Relaxed point defects in TaZrN3 (Ibca)

Each is one defect in a periodic cell, named by the atoms that it adds and removes. Nearby atoms may have rearranged, and its site needn't be the most stable one. Unless it was free, the lattice is the bulk crystal's, which may come from another functional.

One N vacancy (N47Ta16Zr16), relaxed in r2SCAN:
79
Lattice="-9.9051 0 0 -9.9051 -9.9223 0 -19.8101 0 10.0194" pbc="T T T"
Zr -12.375 -9.55 0.003
Zr -7.416 -5.313 0.02
Zr -14.829 -7.425 0.391
Zr -9.906 -2.464 0.398
N -16.447 -8.728 1.141
N -8.325 -3.736 1.132
N -13.263 -6.15 1.152
N -11.482 -1.177 1.17
N -10.971 -8.391 1.262
N -18.711 -6.471 1.337
N -13.781 -3.43 1.253
N -6.028 -1.534 1.252
N -13.704 -8.843 1.647
N -11.065 -3.88 1.635
N -15.985 -6.028 1.65
N -8.752 -1.053 1.669
Ta -17.279 -7.515 2.424
Ta -22.277 -7.449 2.509
Ta -14.439 -4.97 2.506
Ta -19.46 -4.923 2.484
Ta -17.302 -2.502 2.498
Ta -12.396 -2.481 2.512
Ta -10.3 -0.015 2.504
Ta -5.335 -0.026 2.52
N -18.637 -8.753 3.388
N -20.93 -6.037 3.379
N -16.01 -3.892 3.363
N -13.706 -1.075 3.369
N -15.894 -8.419 3.753
N -23.678 -6.477 3.769
N -18.747 -3.538 3.777
N -10.963 -1.515 3.769
N -21.392 -8.729 3.88
N -13.266 -3.756 3.871
N -16.45 -1.198 3.866
Zr -19.869 -7.476 4.643
Zr -14.868 -2.486 4.62
Zr -27.233 -9.531 5.009
Zr -22.282 -5.325 5.017
Zr -17.315 -4.619 5.032
Zr -12.379 -0.379 5.026
Zr -24.761 -7.443 5.405
Zr -19.803 -2.492 5.405
N -26.368 -6.171 6.134
N -23.17 -8.728 6.168
N -21.387 -3.764 6.165
N -15.95 -3.451 6.24
N -18.222 -1.189 6.157
N -28.647 -8.399 6.271
N -20.884 -6.474 6.274
N -23.696 -1.521 6.262
N -25.911 -8.845 6.655
N -23.615 -6.036 6.662
N -18.653 -3.881 6.672
N -20.955 -1.076 6.663
Ta -29.315 -9.918 7.516
Ta -27.257 -7.446 7.534
Ta -22.298 -7.434 7.523
Ta -25.173 -4.958 7.523
Ta -20.211 -4.965 7.523
Ta -22.276 -2.478 7.518
Ta -17.349 -2.479 7.5
Ta -24.358 0 7.516
N -30.851 -8.837 8.394
N -28.56 -6.031 8.407
N -23.617 -3.888 8.368
N -25.912 -1.073 8.379
N -33.588 -8.397 8.773
N -25.827 -6.478 8.764
N -20.883 -3.43 8.775
N -28.644 -1.516 8.772
N -28.123 -8.727 8.882
N -31.288 -6.151 8.885
N -26.341 -3.767 8.866
N -23.172 -1.19 8.873
Zr -24.759 -2.479 9.613
Zr -29.715 -7.438 9.65
Zr -32.194 -4.583 10.012
Zr -27.238 -0.388 10.004
